Relaxed point defects in Ba2La2O5 (Pnma)

Each is one defect in a periodic cell, named by the atoms that it adds and removes. Nearby atoms may have rearranged, and its site needn't be the most stable one. Unless it was free, the lattice is the bulk crystal's, which may come from another functional.

O in place of one La atom (Ba16La15O41, charge -5), loosely relaxed in r2SCAN:
72
Lattice="-6.5805 0 6.5788 6.5805 0 6.5788 0 17.2249 0" pbc="T T T"
O -0.144 2.117 0.514
O -0.182 6.488 0.509
O -1.223 4.294 1.936
O 1.517 9.3 1.916
O 1.506 16.546 1.915
O 0.541 12.918 2.506
La 2.855 12.921 3.058
Ba 0.056 2.306 3.245
Ba 0.062 6.312 3.246
La 3.272 0.108 3.274
La -3.229 8.714 3.335
La -3.241 17.128 3.332
La -2.989 4.305 3.452
Ba -0.163 10.451 3.525
Ba -0.174 15.383 3.518
O -2.832 11.1 4.026
O 3.581 11.063 4.015
O -2.841 14.741 4.024
O 3.563 14.786 4.024
O -1.312 0.479 4.698
O -1.299 8.135 4.703
O -1.237 4.374 4.768
O -4.539 0.284 5.282
O 1.975 0.364 5.293
O -4.525 8.312 5.283
O 1.985 8.253 5.28
O 3.687 4.306 5.583
O -4.277 4.301 5.714
O 0.389 11.083 5.998
O 0.364 14.767 6
Ba -2.981 2.162 6.543
Ba -2.894 6.417 6.502
Ba 3.016 10.478 6.494
Ba 2.988 15.352 6.509
La -6.492 8.702 6.642
Ba -3.518 10.552 6.553
Ba -3.531 15.271 6.556
La -6.508 17.123 6.642
La -0.041 0.078 6.737
Ba 3.649 1.995 6.731
Ba 3.638 6.62 6.728
La -0.013 8.553 6.736
La -0.38 12.918 6.956
La 6.152 12.918 6.979
O 3.831 12.917 7.493
O -2.686 12.916 7.57
O -0.633 2.029 7.692
O -0.575 6.592 7.684
O 4.769 16.632 8.046
O 4.788 9.212 8.053
O -1.844 9.386 8.088
O -1.864 16.452 8.088
O 1.461 9.245 8.548
O 1.438 16.612 8.548
O 0.615 12.921 9.047
O -3.746 6.184 9.245
O 3.001 2.17 9.265
O -3.783 2.423 9.251
O 3.015 6.442 9.27
La 2.927 12.917 9.61
La -3.297 8.496 9.841
Ba 0.421 1.944 9.972
La -2.644 4.298 9.957
Ba 0.435 6.674 9.975
Ba -0.344 10.557 10
Ba -0.351 15.28 9.988
O -0.415 4.312 10.583
O -1.36 0.329 11.265
O -1.352 8.291 11.263
O 0.357 11.13 12.514
O 0.349 14.705 12.506
La -0.005 4.305 12.97

O in place of one La atom (Ba16La15O41, charge -2, atomic moments summing to 0.9 μB), loosely relaxed in r2SCAN:
72
Lattice="-6.5805 0 6.5788 6.5805 0 6.5788 0 17.2249 0" pbc="T T T"
O -0.012 6.326 0.647
O -0.252 2.279 0.704
O 1.452 9.102 1.822
O 1.497 16.7 1.859
O 0.605 12.909 2.388
La 2.901 12.92 2.982
Ba 0.293 2.093 3.309
Ba 0.227 6.518 3.292
La 3.236 8.595 3.322
Ba -0.296 10.517 3.316
La -3.231 17.202 3.275
Ba -0.205 15.358 3.362
La -3.147 4.313 3.584
O -0.946 4.303 3.616
O -2.979 11.034 3.889
O 3.642 14.775 3.942
O 3.589 11.004 3.963
O -2.889 14.777 3.957
O -1.296 0.379 4.603
O -1.371 8.277 4.583
O -4.729 8.254 5.104
O 1.976 0.343 5.19
O -4.552 0.377 5.226
O 1.867 8.208 5.255
O 4.136 4.299 5.699
O -4.086 4.305 5.766
O 0.216 10.995 5.898
O 0.38 14.744 5.881
Ba -3.576 10.507 6.449
La -0.1 8.689 6.519
Ba 2.948 10.554 6.504
Ba -3.558 15.316 6.489
Ba 3.04 15.33 6.468
La -6.524 0.026 6.589
Ba 3.548 6.65 6.598
La 6.545 8.627 6.564
La 0.005 17.204 6.578
Ba 3.557 1.938 6.652
Ba -2.959 2.074 6.675
Ba -3.438 6.606 6.789
La -0.425 12.941 6.866
La 6.19 12.942 6.871
O -0.611 6.232 7.098
O -0.428 2.096 7.286
O -2.708 12.864 7.462
O 3.884 12.905 7.466
O -1.226 5.232 7.83
O 4.645 9.101 7.907
O -1.902 9.022 8.009
O -1.827 16.553 8.012
O 4.747 16.686 7.957
O 1.353 9.122 8.408
O 1.472 16.651 8.456
O 0.577 12.878 8.951
O 2.906 6.304 9.131
O 2.985 2.305 9.19
O -3.503 2.43 9.304
O -3.674 6.196 9.441
La 2.894 12.953 9.555
Ba 0.373 1.875 9.686
Ba 0.297 6.735 9.699
La -3.25 0.033 9.839
La 3.275 8.617 9.82
La -2.464 4.327 9.984
Ba -0.293 10.52 9.96
Ba -0.265 15.309 9.955
O -0.129 4.296 10.508
O -1.311 0.383 11.223
O -1.402 8.128 11.236
O 0.345 11.053 12.485
O 0.369 14.779 12.482
La 0.074 4.259 12.804

O in place of one La atom (Ba16La15O41, charge -4, atomic moments summing to 0.9 μB), loosely relaxed in r2SCAN:
72
Lattice="-6.5805 0 6.5788 6.5805 0 6.5788 0 17.2249 0" pbc="T T T"
O -0.065 2.155 0.516
O -0.081 6.46 0.514
O 1.486 9.18 1.91
O 1.483 16.66 1.911
O -1.042 4.308 2.199
O 0.559 12.919 2.479
La 2.852 12.915 3.073
Ba 0.186 2.175 3.221
Ba 0.191 6.446 3.215
La 3.293 0.051 3.325
La 3.296 8.562 3.32
La -3.251 8.663 3.333
La -3.255 17.176 3.334
Ba -0.196 10.464 3.493
Ba -0.198 15.371 3.496
La -2.997 4.306 3.552
O 3.551 11.038 4.042
O -2.865 11.066 3.99
O -2.87 14.769 3.985
O 3.546 14.796 4.044
O -0.84 4.313 4.473
O -1.324 0.405 4.664
O -1.32 8.202 4.664
O -4.576 0.271 5.258
O 1.956 0.359 5.3
O -4.569 8.338 5.26
O 1.96 8.255 5.295
O 4.043 4.313 5.713
O -4.098 4.314 5.762
O 0.332 11.074 5.97
O 0.325 14.76 5.973
Ba 2.936 10.502 6.544
Ba -3.547 10.564 6.54
Ba -3.548 15.271 6.538
Ba 2.928 15.333 6.546
La -6.54 8.712 6.61
La -6.544 17.125 6.61
La -0.09 0.08 6.696
Ba 3.622 1.942 6.714
Ba -3.158 2.053 6.722
Ba -3.139 6.569 6.722
Ba 3.618 6.681 6.722
La -0.08 8.535 6.695
La -0.426 12.914 6.936
La 6.144 12.915 6.965
O 3.836 12.919 7.508
O -0.715 2.044 7.616
O -0.698 6.569 7.607
O -2.721 12.919 7.572
O 4.717 9.121 8.003
O 4.709 16.727 7.999
O -1.873 9.394 8.089
O -1.877 16.439 8.092
O 1.421 9.175 8.531
O 1.414 16.668 8.532
O 0.611 12.92 9.014
O 2.98 2.272 9.254
O 2.983 6.342 9.257
O -3.695 2.435 9.373
O -3.685 6.178 9.371
La 2.918 12.914 9.612
Ba 0.38 1.919 9.887
Ba 0.385 6.707 9.877
La -2.542 4.304 10.02
Ba -0.324 10.553 9.97
Ba -0.325 15.281 9.97
O -0.274 4.315 10.552
O -1.352 0.349 11.261
O -1.349 8.266 11.258
O 0.349 11.12 12.507
O 0.346 14.715 12.511
La 0.015 4.307 12.946

Ba in place of one O atom (Ba17La16O39, charge +2), relaxed in r2SCAN:
72
Lattice="-6.5805 0 6.5788 6.5805 0 6.5788 0 17.2249 0" pbc="T T T"
O 0.18 2.297 0.635
O 0.181 6.315 0.634
O 1.544 9.012 1.812
O 1.542 16.826 1.815
O 0.605 12.918 2.466
La 2.927 12.919 2.977
Ba 0.406 2.021 3.307
Ba 0.404 6.592 3.306
Ba -0.216 10.489 3.408
Ba -0.218 15.348 3.409
La -3.026 4.305 3.566
O -2.886 10.957 3.879
O -2.887 14.879 3.878
O 3.661 11.069 3.989
O 3.662 14.768 3.99
O -0.803 4.307 4.222
O -1.426 0.547 4.658
O -1.429 8.064 4.661
O -4.777 0.329 5.017
O -4.778 8.285 5.016
O 1.872 0.367 5.149
O 1.869 8.247 5.146
O -3.686 4.306 5.863
O 0.229 10.972 5.94
O 0.226 14.866 5.943
La -6.143 4.306 6.262
La -1.32 4.307 6.447
Ba -3.453 10.596 6.423
Ba -3.45 15.243 6.422
Ba 3.678 1.6 6.541
Ba 3.673 7.013 6.542
Ba 2.918 10.619 6.541
Ba 2.917 15.221 6.541
La -0.046 0.077 6.56
La -0.045 8.536 6.56
La -6.541 8.764 6.597
La -6.54 17.073 6.597
Ba -3.476 1.631 6.869
Ba -3.477 6.982 6.868
La -0.366 12.918 6.886
La 6.237 12.918 6.921
O -0.225 2.543 7.21
O -0.224 6.071 7.211
Ba 1.731 4.306 7.334
O -2.649 12.92 7.451
O 3.925 12.92 7.483
O 4.68 9.08 7.905
O 4.679 16.757 7.905
O -1.873 8.992 7.983
O -1.874 16.848 7.984
O 1.427 9.053 8.405
O 1.426 16.783 8.406
O 0.728 12.919 8.934
O 2.843 2.532 8.994
O 2.843 6.079 8.996
O -3.457 2.389 9.418
O -3.459 6.223 9.416
La 3.007 12.917 9.58
La 3.324 0.027 9.821
Ba 0.192 1.753 9.794
Ba 0.193 6.859 9.794
La 3.325 8.585 9.821
La -3.243 8.751 9.912
La -3.243 17.085 9.914
Ba -0.151 10.576 9.973
Ba -0.15 15.262 9.975
La -2.588 4.306 10.079
O -0.268 4.306 10.595
O -1.399 0.363 11.338
O -1.399 8.248 11.339
O 0.477 11.087 12.512
O 0.479 14.75 12.513

Ba in place of one O atom (Ba17La16O39, charge +4), loosely relaxed in r2SCAN:
72
Lattice="-6.5805 0 6.5788 6.5805 0 6.5788 0 17.2249 0" pbc="T T T"
La 0.009 0.114 0.041
O -0.372 2.415 0.667
O -0.273 6.114 0.666
O -1.618 8.648 1.68
O 1.573 9.137 1.719
O 0.377 12.776 2.515
Ba 0.17 6.697 3.144
La -3.14 0.143 3.239
Ba 0.405 1.952 3.205
La 3.247 8.734 3.294
Ba -0.304 10.262 3.32
Ba 0.011 15.383 3.313
La -2.902 4.29 3.647
O -2.974 10.917 3.739
O -3.394 14.925 3.739
O 3.5 11.229 3.947
O 2.809 14.554 3.885
O -0.569 4.334 4.161
O -1.363 0.496 4.725
O -4.791 0.333 4.99
O 1.89 0.325 5.044
O 4.884 8.223 4.987
O -1.633 8.383 4.993
O 1.513 9.06 5.017
O -4.816 7.89 5.077
Ba 1.734 12.633 5.561
O 2.593 4.233 5.676
O -3.832 4.224 5.797
O 0.318 14.739 5.901
La 0.3 4.24 6.291
La -6.163 4.256 6.26
Ba -3.379 10.394 6.307
Ba -3.687 15.361 6.275
La 0.069 0.057 6.526
La -6.466 8.549 6.544
Ba 3.248 15.564 6.524
Ba 3.521 10.059 6.571
Ba -3.088 1.876 6.719
Ba 3.498 1.958 6.655
Ba 3.735 6.431 6.75
La -0.004 8.41 6.695
Ba -3.117 6.643 6.772
La 6.117 12.857 6.87
O -2.834 12.869 7.059
O 3.724 12.849 7.167
O -0.427 2.315 7.256
O -0.389 6.149 7.271
La -0.873 13.944 7.555
O -1.713 9.198 8.142
O -1.569 16.046 8.097
O 4.918 16.731 8.105
O -4.894 16.957 8.232
O 1.656 16.964 8.216
O 1.553 9.206 8.291
O 0.695 12.931 8.876
La -3.851 12.766 9.109
O 2.909 2.483 9.193
O 2.893 6.139 9.204
O -3.451 2.296 9.295
O -3.73 6.307 9.365
La 2.984 12.865 9.432
Ba 0.253 1.975 9.769
La -3.194 17.024 9.832
Ba 0.148 6.638 9.854
La 3.209 8.489 9.888
Ba -0.213 10.617 9.89
La -2.968 4.305 10.17
Ba 0.393 15.552 10.192
O -0.679 4.324 10.787
O -1.394 0.187 11.272
O 0.164 10.929 12.514
O 0.32 14.791 12.696

Ba in place of one O atom (Ba17La16O39, charge -2), loosely relaxed in r2SCAN:
72
Lattice="-6.5805 0 6.5788 6.5805 0 6.5788 0 17.2249 0" pbc="T T T"
La -0.335 12.921 0.372
O 0.213 2.215 0.585
O 0.218 6.397 0.585
O 1.529 9.229 1.814
O 1.525 16.61 1.818
O 0.615 12.916 2.491
La 2.94 12.92 2.973
Ba 0.312 1.932 3.237
Ba 0.312 6.681 3.237
La -3.235 8.644 3.275
La -3.235 17.194 3.275
Ba -0.157 10.499 3.494
Ba -0.157 15.335 3.492
La -2.874 4.306 3.68
O -0.611 4.306 3.923
O -2.841 11.049 3.933
O -2.84 14.789 3.935
O 3.692 11.069 3.96
O 3.692 14.769 3.964
O -1.364 0.391 4.695
O -1.368 8.217 4.698
O 1.86 0.177 5.089
O -4.759 0.255 5.057
O -4.763 8.358 5.053
O 1.858 8.436 5.084
O -4.742 4.304 5.192
O 0.315 11.066 5.981
O 0.315 14.772 5.981
La -0.472 4.307 6.276
Ba -3.454 10.526 6.447
Ba 2.947 10.628 6.474
Ba 2.947 15.209 6.478
Ba -3.453 15.311 6.451
La -0.028 0.082 6.636
Ba 3.55 1.564 6.598
Ba -3.655 2.084 6.645
Ba -3.653 6.528 6.642
Ba 3.547 7.051 6.597
La -0.028 8.532 6.634
La -6.545 8.779 6.6
La -6.544 17.058 6.601
La -0.406 12.919 6.949
O 0.147 2.368 7.298
O 0.148 6.246 7.299
O -2.728 12.919 7.431
O 3.928 12.918 7.474
Ba 2.096 4.306 7.64
O 4.719 9.141 7.933
O 4.718 16.697 7.932
O -1.767 9.234 8.044
O -1.769 16.607 8.044
O 1.515 9.167 8.383
O 1.514 16.67 8.386
O 0.664 12.917 9.012
O -3.648 2.288 9.26
O 3.023 2.287 9.28
O -3.647 6.324 9.259
O 3.022 6.325 9.282
La 2.984 12.92 9.578
La -3.229 8.673 9.816
La -3.231 17.164 9.817
Ba 0.335 1.997 9.967
Ba 0.334 6.614 9.966
Ba -0.16 10.52 9.965
Ba -0.162 15.315 9.962
La -3.028 4.306 10.065
O -0.865 4.306 10.58
O -1.408 0.427 11.329
O -1.41 8.184 11.33
O 0.434 11.111 12.494
O 0.435 14.728 12.491
La -0.177 4.307 12.886

Ba in place of one O atom (Ba17La16O39, charge +3, atomic moments summing to 0.3 μB), relaxed in r2SCAN:
72
Lattice="-6.5805 0 6.5788 6.5805 0 6.5788 0 17.2249 0" pbc="T T T"
La -0.003 0.126 0.021
O -0.374 2.433 0.651
O -0.296 6.122 0.679
O -1.608 8.671 1.679
O 1.6 9.201 1.722
O 1.656 16.971 1.661
O 0.387 12.808 2.517
La -3.149 0.143 3.247
Ba 0.392 1.945 3.203
Ba 0.169 6.723 3.17
La 3.257 8.692 3.287
Ba -0.002 15.388 3.324
Ba -0.291 10.3 3.384
La -2.896 4.305 3.637
O -3.014 10.896 3.746
O -3.38 14.935 3.739
O 2.81 14.629 3.877
O 3.495 11.2 3.95
O -0.567 4.335 4.168
O -1.374 0.484 4.738
O -1.594 8.305 4.949
O 1.883 0.322 5.04
O -4.79 0.375 4.997
O 4.944 8.217 4.965
O 1.604 8.84 5.011
O -4.796 7.871 5.09
Ba 1.752 12.627 5.576
O 2.601 4.233 5.681
O -3.826 4.228 5.787
O 0.374 14.782 5.917
La 0.31 4.229 6.294
La -6.162 4.291 6.259
Ba -3.256 10.416 6.325
Ba -3.712 15.383 6.281
La 0.051 0.013 6.538
Ba 3.242 15.554 6.524
La -6.429 8.569 6.568
Ba 3.554 10.053 6.562
Ba -3.096 1.891 6.704
Ba 3.482 1.948 6.655
Ba 3.712 6.475 6.727
La 0.031 8.454 6.684
Ba -3.071 6.653 6.761
La 6.121 12.861 6.88
O -3.008 12.931 7.06
O -0.366 6.145 7.245
O 3.736 12.842 7.23
O -0.439 2.302 7.266
La -0.873 13.786 7.441
O -1.574 15.93 8.054
O 4.902 16.771 8.095
O -1.702 9.09 8.173
O 1.653 17.003 8.221
O 1.58 9.172 8.304
O 0.645 13.01 8.995
O 2.921 2.489 9.192
O 2.898 6.133 9.183
La -3.86 12.795 9.151
O -3.477 2.299 9.274
O -3.722 6.269 9.342
La 2.96 12.859 9.471
Ba 0.271 1.995 9.779
Ba 0.127 6.686 9.831
La -3.203 17.013 9.821
La 3.223 8.48 9.891
Ba -0.216 10.614 9.874
La -2.968 4.288 10.169
Ba 0.351 15.536 10.153
O -0.676 4.345 10.78
O -1.4 0.229 11.241
O 0.072 10.928 12.5
O 0.265 14.824 12.684

Ba in place of one O atom (Ba17La16O39, charge +1, atomic moments summing to 0.3 μB), relaxed in r2SCAN:
72
Lattice="-6.5805 0 6.5788 6.5805 0 6.5788 0 17.2249 0" pbc="T T T"
La -0.351 12.917 0.357
O 0.293 2.262 0.646
O 0.294 6.353 0.645
O 1.552 9.085 1.82
O 1.548 16.754 1.824
O 0.602 12.916 2.476
La 2.924 12.917 2.978
Ba 0.42 2.054 3.345
Ba 0.419 6.561 3.343
Ba -0.225 10.486 3.419
Ba -0.228 15.349 3.419
La -3.099 4.304 3.492
O -2.883 10.98 3.883
O -2.884 14.855 3.883
O 3.677 11.077 3.988
O 3.676 14.757 3.988
O -0.929 4.307 4.156
O -1.402 0.503 4.645
O -1.406 8.107 4.65
O -4.772 0.279 5.026
O -4.773 8.335 5.025
O 1.887 0.344 5.159
O 1.883 8.27 5.154
O -3.67 4.307 5.823
O 0.236 10.988 5.938
O 0.232 14.848 5.94
La -6.186 4.307 6.291
La -1.306 4.308 6.404
Ba -3.45 10.595 6.42
Ba -3.448 15.244 6.419
Ba 3.695 1.646 6.543
Ba 3.689 6.97 6.545
Ba 2.925 10.608 6.532
Ba 2.925 15.228 6.533
La -0.036 0.069 6.566
La -0.036 8.544 6.567
La -6.534 8.766 6.612
La -6.533 17.071 6.613
Ba -3.469 1.643 6.849
Ba -3.468 6.971 6.848
La -0.368 12.917 6.897
O -0.225 2.52 7.179
O -0.225 6.095 7.182
Ba 1.745 4.307 7.294
O -2.654 12.919 7.454
O 3.916 12.917 7.476
O 4.674 9.09 7.9
O 4.672 16.747 7.898
O -1.866 9.009 7.983
O -1.867 16.832 7.983
O 1.418 9.113 8.41
O 1.415 16.722 8.411
O 2.787 2.424 9.028
O 2.79 6.188 9.032
O 0.709 12.918 8.951
O -3.426 2.346 9.399
O -3.428 6.267 9.396
La 2.997 12.918 9.573
La 3.313 0.028 9.812
Ba 0.172 1.767 9.781
Ba 0.174 6.847 9.782
La 3.314 8.585 9.813
La -3.242 8.752 9.908
La -3.243 17.084 9.91
Ba -0.151 10.578 9.989
Ba -0.152 15.257 9.991
La -2.652 4.308 10.096
O -0.312 4.308 10.648
O -1.391 0.359 11.346
O -1.393 8.252 11.347
O 0.475 11.097 12.521
O 0.475 14.738 12.524

Ba in place of one O atom (Ba17La16O39, charge -1, atomic moments summing to 0.5 μB), loosely relaxed in r2SCAN:
72
Lattice="-6.5805 0 6.5788 6.5805 0 6.5788 0 17.2249 0" pbc="T T T"
La -0.007 8.76 0.006
La -0.006 17.077 0.007
La -0.34 12.918 0.37
O 0.245 2.231 0.579
O 0.248 6.384 0.579
O 1.513 9.176 1.787
O 1.511 16.661 1.791
O 0.615 12.917 2.493
La 2.939 12.918 2.97
Ba 0.311 1.937 3.218
Ba 0.31 6.678 3.217
La -3.236 8.636 3.281
La -3.236 17.202 3.281
Ba -0.159 10.496 3.475
Ba -0.16 15.338 3.476
La -2.887 4.307 3.828
O -2.845 11.031 3.933
O -2.846 14.804 3.932
O -0.596 4.308 3.995
O 3.695 11.069 3.961
O 3.695 14.765 3.962
O -1.387 0.438 4.693
O -1.391 8.173 4.696
O -4.804 0.238 5.026
O -4.809 8.376 5.023
O 1.819 8.483 5.048
O 1.82 0.13 5.051
O -4.529 4.307 5.502
O 0.291 11.058 5.973
O 0.292 14.777 5.975
La -0.397 4.306 6.284
Ba -3.485 10.529 6.445
Ba -3.485 15.307 6.445
Ba 2.929 10.656 6.483
Ba 2.931 15.182 6.485
La -0.045 0.051 6.603
Ba 3.43 1.509 6.575
Ba 3.425 7.106 6.576
La -0.045 8.562 6.602
Ba -3.661 2.018 6.696
Ba -3.661 6.598 6.695
La -0.426 12.917 6.936
O 0.346 2.368 7.197
O 0.347 6.246 7.194
O -2.742 12.918 7.424
O 3.928 12.918 7.49
Ba 2.199 4.307 7.732
O 4.677 9.119 7.917
O 4.678 16.719 7.917
O -1.775 9.196 8.041
O -1.777 16.641 8.04
O 1.506 9.128 8.375
O 1.505 16.709 8.376
O 0.672 12.917 8.991
O -3.64 2.306 9.303
O -3.641 6.306 9.302
O 3.008 2.353 9.354
O 3.007 6.261 9.356
La 2.988 12.917 9.592
La -3.244 8.694 9.815
La -3.245 17.142 9.816
Ba 0.295 1.895 9.889
Ba 0.294 6.72 9.886
La -2.915 4.307 10.023
Ba -0.154 10.538 9.96
Ba -0.155 15.296 9.959
O -0.699 4.308 10.526
O -1.46 0.458 11.338
O -1.462 8.154 11.339
O 0.416 11.102 12.495
O 0.416 14.734 12.495
La -0.127 4.308 12.846

Ba in place of one O atom (Ba17La16O39, charge -3, atomic moments summing to 0.3 μB), loosely relaxed in r2SCAN:
72
Lattice="-6.5805 0 6.5788 6.5805 0 6.5788 0 17.2249 0" pbc="T T T"
La 0.016 17.222 0.067
O -0.365 2.376 0.743
O -0.195 6.286 0.713
O 1.306 16.793 2.032
O 0.925 13.061 2.183
Ba 0.384 1.944 3.247
Ba 0.418 6.691 3.299
Ba -0.75 10.796 3.293
La 3.159 12.975 3.284
Ba -0.438 15.144 3.282
La 3.305 17.125 3.324
La -2.907 4.233 3.547
O -3.271 15.031 3.82
O 4.099 11.049 4.203
O 3.842 14.869 4.152
O -0.678 4.289 4.252
O -1.506 8.36 4.567
O -1.453 0.642 4.665
O -4.731 8.064 5.026
O 1.902 0.405 5.238
O -4.749 0.558 5.18
O 1.941 8.094 5.321
O -4.025 4.273 5.513
O 2.537 4.222 5.609
Ba -2.974 10.537 5.755
O -5.694 10.991 5.942
O 0.028 14.947 5.874
O -0.125 10.839 6.134
La 0.286 4.29 6.318
La -6.181 4.286 6.401
Ba -3.496 15.151 6.443
La -0.078 0.01 6.549
Ba 3.673 6.52 6.525
La -6.546 8.638 6.544
Ba 3.569 1.906 6.595
La -0.106 8.502 6.56
Ba 2.817 10.592 6.554
Ba 2.978 15.323 6.584
Ba -3.069 1.936 6.727
La 6.407 12.882 6.735
Ba -3.257 6.691 6.836
La -0.402 12.956 6.901
O -0.553 6.158 7.244
O -0.44 2.424 7.283
O 4.517 8.925 7.675
O -2.63 12.861 7.651
O 4.326 12.983 7.68
O -2.241 8.949 7.893
O -1.996 16.774 7.927
O 4.637 16.779 7.97
Ba -4.544 10.58 8.43
O 1.335 16.886 8.439
O 1.163 8.719 8.475
O 2.919 6.034 8.999
O 2.842 2.441 9.094
O 0.475 12.986 9.125
O -3.439 2.197 9.324
La 2.836 13.035 9.41
O -3.366 6.367 9.54
La 3.23 8.356 9.622
Ba 0.189 1.943 9.821
Ba 0.27 6.491 9.782
O 3.004 10.791 9.814
La 3.26 0.125 9.865
Ba 0.091 10.532 10.002
Ba -0.122 15.393 10.041
La -2.977 4.234 10.136
La -3.023 8.601 10.125
O -0.749 4.246 10.912
O -1.384 0.449 11.324
O -1.233 7.983 11.316
O 0.456 14.908 12.535

La in place of one O atom (Ba16La17O39, charge +1), relaxed in r2SCAN:
72
Lattice="-6.5805 0 6.5788 6.5805 0 6.5788 0 17.2249 0" pbc="T T T"
La -0.345 12.919 0.347
O 0.239 2.211 0.549
O 0.245 6.402 0.552
O 1.515 9.161 1.756
O 1.512 16.675 1.758
O 0.612 12.92 2.509
La 2.964 12.919 2.976
Ba 0.311 1.896 3.135
Ba 0.311 6.716 3.136
La -3.223 0.056 3.299
La -3.225 8.555 3.3
Ba -0.13 10.523 3.455
Ba -0.131 15.316 3.46
O -0.577 4.306 3.837
O -2.831 10.938 3.913
O -2.833 14.896 3.909
La -2.905 4.309 4.022
O 3.695 11.07 3.974
O 3.696 14.767 3.974
O -1.579 0.895 4.847
O -4.86 0.261 4.945
O -1.583 7.71 4.85
O -4.863 8.352 4.944
O 1.699 0.126 4.969
O 1.695 8.487 4.967
O -4.333 4.306 5.777
La -0.23 4.308 6.049
O 0.223 10.99 6.011
O 0.22 14.847 6.016
Ba -3.491 15.3 6.448
Ba 3.364 1.499 6.521
Ba 3.359 7.113 6.521
Ba -3.494 10.54 6.451
Ba 2.913 10.633 6.522
Ba 2.912 15.206 6.52
La -0.067 0.121 6.565
La -0.068 8.491 6.565
La 6.556 8.751 6.561
La 6.557 17.085 6.56
Ba -3.61 1.893 6.765
Ba -3.609 6.719 6.765
La -0.398 12.916 6.951
O 0.585 2.547 7.187
O 0.585 6.068 7.186
O -2.701 12.921 7.425
O 3.913 12.92 7.51
La 2.235 4.305 7.831
O -1.811 9.03 7.996
O 4.682 9.031 7.962
O -1.813 16.809 7.994
O 4.682 16.803 7.958
O 1.512 8.95 8.343
O 1.513 16.886 8.345
O 0.76 12.92 8.984
O 2.941 2.588 9.236
O 2.938 6.026 9.234
O -3.599 2.328 9.376
O -3.597 6.285 9.379
La 3.046 12.916 9.631
La -3.257 8.729 9.823
La -3.258 17.108 9.823
Ba 0.206 1.86 9.856
Ba 0.205 6.752 9.854
Ba -0.103 10.511 9.951
Ba -0.104 15.328 9.953
La -2.931 4.306 10.155
O -0.668 4.306 10.595
O -1.512 0.424 11.348
O -1.514 8.189 11.351
O 0.425 11.107 12.479
O 0.427 14.73 12.479
La -0.034 4.308 12.866

La in place of one O atom (Ba16La17O39, charge +3), loosely relaxed in r2SCAN:
72
Lattice="-6.5805 0 6.5788 6.5805 0 6.5788 0 17.2249 0" pbc="T T T"
O -0.266 2.321 0.422
O -0.266 6.289 0.421
O 1.473 9.175 1.829
O 1.472 16.664 1.83
O 0.565 12.917 2.45
Ba 0.265 1.791 2.969
Ba 0.264 6.823 2.966
La 2.898 12.92 2.96
La -3.271 8.621 3.338
La 3.255 8.687 3.31
La -3.271 17.216 3.338
La 3.254 17.151 3.31
Ba -0.223 10.576 3.411
Ba -0.223 15.26 3.408
O -0.377 4.307 3.581
La -2.698 4.306 3.809
O 3.626 11.061 3.93
O 3.626 14.777 3.933
O -2.89 10.955 3.957
O -2.889 14.883 3.96
O -1.495 0.811 4.767
O -1.497 7.8 4.767
O -4.78 0.426 5.102
O 1.847 0.406 5.137
O -4.782 8.186 5.1
O 1.847 8.203 5.134
La 0.372 4.305 5.653
O -3.907 4.306 5.775
O 0.301 10.927 5.975
O 0.302 14.912 5.972
La 0.014 0.111 6.542
La 0.015 8.502 6.539
Ba 3.033 10.529 6.494
Ba -3.485 10.558 6.515
Ba -3.483 15.278 6.52
Ba 3.035 15.304 6.499
La -6.568 8.774 6.576
La -6.568 17.062 6.577
Ba 3.557 1.758 6.711
Ba -3.173 1.864 6.677
Ba -3.176 6.75 6.68
Ba 3.557 6.859 6.714
La -0.3 12.921 6.854
La 6.21 12.922 6.889
O 0.139 2.679 7.197
O 0.142 5.933 7.195
O -2.58 12.917 7.475
O 3.901 12.916 7.496
O -1.783 8.866 8.065
O 4.758 8.98 8.086
O 4.757 16.86 8.085
O -1.787 16.974 8.063
O 1.444 8.946 8.458
O 1.443 16.893 8.46
La 1.12 4.306 8.643
O 0.728 12.917 8.929
O 2.783 2.714 9.207
O 2.783 5.899 9.208
O -3.59 2.388 9.257
O -3.59 6.224 9.257
La 2.994 12.92 9.608
Ba 0.059 1.489 9.911
La -2.788 4.306 9.926
Ba 0.058 7.123 9.909
Ba -0.261 10.658 9.926
Ba -0.262 15.179 9.92
O -0.407 4.307 10.422
O -1.527 0.195 11.407
O -1.528 8.415 11.408
O 0.414 11.092 12.455
O 0.415 14.746 12.45
La 0.352 4.305 12.76

La in place of one O atom (Ba16La17O39, charge -1), relaxed in r2SCAN:
72
Lattice="-6.5805 0 6.5788 6.5805 0 6.5788 0 17.2249 0" pbc="T T T"
La 0.261 12.888 0.441
O -0.317 6.157 0.587
O -0.38 2.46 0.657
O 1.51 8.856 1.745
O 1.43 16.938 1.831
O 0.941 13.076 2.684
Ba 0.287 6.689 3.133
Ba -0.287 10.406 3.058
Ba 0.317 1.964 3.17
La -3.136 12.881 3.156
La -3.281 0.059 3.28
Ba -0.239 15.417 3.262
La 3.256 8.723 3.375
La -2.902 4.278 3.629
O -3.631 10.76 3.702
O -3.006 14.98 3.942
O 3.614 14.975 3.97
O -0.571 4.329 4.131
O 2.667 10.976 4.146
O -1.394 8.33 4.634
O -1.371 0.53 4.66
O -4.748 7.919 5.088
O 1.774 7.924 5.097
La 1.161 12.57 5.133
O 1.931 0.434 5.18
O -4.687 0.529 5.165
O 2.686 4.285 5.712
O -3.85 4.291 5.751
O 0.384 14.791 5.82
La -6.18 4.297 6.21
La 0.377 4.33 6.233
Ba -3.406 10.371 6.339
La 0.005 8.55 6.526
Ba 3.124 15.309 6.536
Ba -3.608 15.473 6.457
La 0.029 17.193 6.53
Ba -2.979 1.936 6.688
Ba 3.521 1.939 6.692
Ba 3.524 6.692 6.653
Ba -3.109 6.688 6.829
Ba 3.229 10.566 6.855
La -0.829 13.151 7.037
O -0.296 2.404 7.155
O -0.461 6.187 7.16
O -3.218 12.914 7.199
O 4.811 12.457 8.026
O -1.85 16.778 7.957
O 4.719 16.838 7.98
O -1.809 8.944 8.084
O 4.821 8.887 8.062
O 1.563 8.787 8.249
O 1.422 16.882 8.419
O 2.894 6.055 9.149
O -3.597 2.447 9.202
O 2.941 2.435 9.209
O -3.602 6.2 9.302
O -0.951 12.829 9.29
La -3.228 12.957 9.566
Ba 0.279 1.934 9.692
Ba 0.125 6.714 9.684
Ba 0.209 10.568 9.847
La -3.252 0.021 9.871
La 3.269 8.37 9.857
Ba -0.175 15.304 10.015
La -2.894 4.304 10.208
O -0.571 4.324 10.684
O -1.359 0.533 11.22
O -1.459 8.184 11.277
O 0.481 10.913 12.531
O 0.303 14.916 12.572
La 0.036 8.546 13.05
La -0.013 0.106 13.122
